Relaxed crystal structures

TlBa2PrCu2O7 (P4/mmm), relaxed in r2SCAN:
{"group": "P4/mmm", "cell": {"a": 3.886, "c": 12.707}, "sites": [["Tl", "1a", 0, 0, 0], ["Ba", "2h", 0.5, 0.5, 0.2031], ["Pr", "1d", 0.5, 0.5, 0.5], ["Cu", "2g", 0, 0, 0.3637], ["O", "1c", 0.5, 0.5, 0], ["O", "2g", 0, 0, 0.1633], ["O", "4i", 0, 0.5, 0.3771]]}

Ba4Cu2HgZnO8 (I4/mmm), relaxed in r2SCAN:
{"group": "I4/mmm", "cell": {"a": 7.782, "c": 8.566}, "sites": [["Ba", "8f", 0.25, 0.25, 0.25], ["Zn", "2a", 0, 0, 0], ["Hg", "2b", 0, 0, 0.5], ["Cu", "4c", 0, 0.5, 0], ["O", "4d", 0, 0.5, 0.25], ["O", "8i", 0.2622, 0, 0], ["O", "4e", 0, 0, 0.2733]]}

BaCu2O3 (P41212), relaxed in r2SCAN:
{"group": "P4_12_12", "cell": {"a": 5.701, "c": 10.275}, "sites": [["Ba", "4a", 0.2321, 0.2321, 0], ["Cu", "8b", 0.424, 0.7485, 0.873], ["O", "4a", 0.6667, 0.6667, 0], ["O", "8b", 0.2644, 0.8247, 0.5008]]}

BaPbCu4O6 (C2221), relaxed in r2SCAN:
{"group": "C222_1", "cell": {"a": 7.556, "b": 8.703, "c": 10.077}, "sites": [["Ba", "4a", 0.2647, 0, 0], ["Pb", "4b", 0, 0.2461, 0.25], ["Cu", "8c", 0.1151, 0.3394, 0.8764], ["Cu", "8c", 0.1426, 0.095, 0.6223], ["O", "4a", 0.6886, 0, 0], ["O", "4b", 0, 0.7975, 0.25], ["O", "8c", 0.0291, 0.2311, 0.4981], ["O", "8c", 0.2835, 0.4323, 0.7559]]}

Ba4AgCu2InO8 (I4/mmm), relaxed in r2SCAN:
{"group": "I4/mmm", "cell": {"a": 7.918, "c": 8.422}, "sites": [["Ba", "8f", 0.25, 0.25, 0.25], ["In", "2a", 0, 0, 0], ["Ag", "2b", 0, 0, 0.5], ["Cu", "4c", 0, 0.5, 0], ["O", "4d", 0, 0.5, 0.25], ["O", "8i", 0.267, 0, 0], ["O", "4e", 0, 0, 0.2652]]}

Ba4Cu3ScO8 (I4/mmm), relaxed in r2SCANh:
{"group": "I4/mmm", "cell": {"a": 7.927, "c": 8.066}, "sites": [["Ba", "8f", 0.25, 0.25, 0.25], ["Sc", "2a", 0, 0, 0], ["Cu", "2b", 0, 0, 0.5], ["Cu", "4c", 0, 0.5, 0], ["O", "4d", 0, 0.5, 0.25], ["O", "8i", 0.2611, 0, 0], ["O", "4e", 0, 0, 0.2794]]}

TlBa4Cu3O8 (I4/mmm), relaxed in r2SCANh:
{"group": "I4/mmm", "cell": {"a": 8.007, "c": 8.273}, "sites": [["Ba", "8f", 0.25, 0.25, 0.25], ["Tl", "2a", 0, 0, 0], ["Cu", "2b", 0, 0, 0.5], ["Cu", "4c", 0, 0.5, 0], ["O", "4d", 0, 0.5, 0.25], ["O", "8i", 0.2688, 0, 0], ["O", "4e", 0, 0, 0.2878]]}

TlBa4Cu3O8 (I4/mmm), relaxed in r2SCAN:
{"group": "I4/mmm", "cell": {"a": 8.021, "c": 8.292}, "sites": [["Ba", "8f", 0.25, 0.25, 0.25], ["Tl", "2a", 0, 0, 0], ["Cu", "2b", 0, 0, 0.5], ["Cu", "4c", 0, 0.5, 0], ["O", "4d", 0, 0.5, 0.25], ["O", "8i", 0.2696, 0, 0], ["O", "4e", 0, 0, 0.2878]]}

TlBa4Cu3O8 (P4/mnc), relaxed in r2SCAN:
{"group": "P4/mnc", "cell": {"a": 7.987, "c": 8.355}, "sites": [["Tl", "2a", 0, 0, 0], ["Ba", "8g", 0.2461, 0.7461, 0.25], ["Cu", "2b", 0, 0, 0.5], ["Cu", "4c", 0, 0.5, 0], ["O", "4d", 0, 0.5, 0.25], ["O", "4e", 0, 0, 0.2883], ["O", "8h", 0.0417, 0.2708, 0]]}
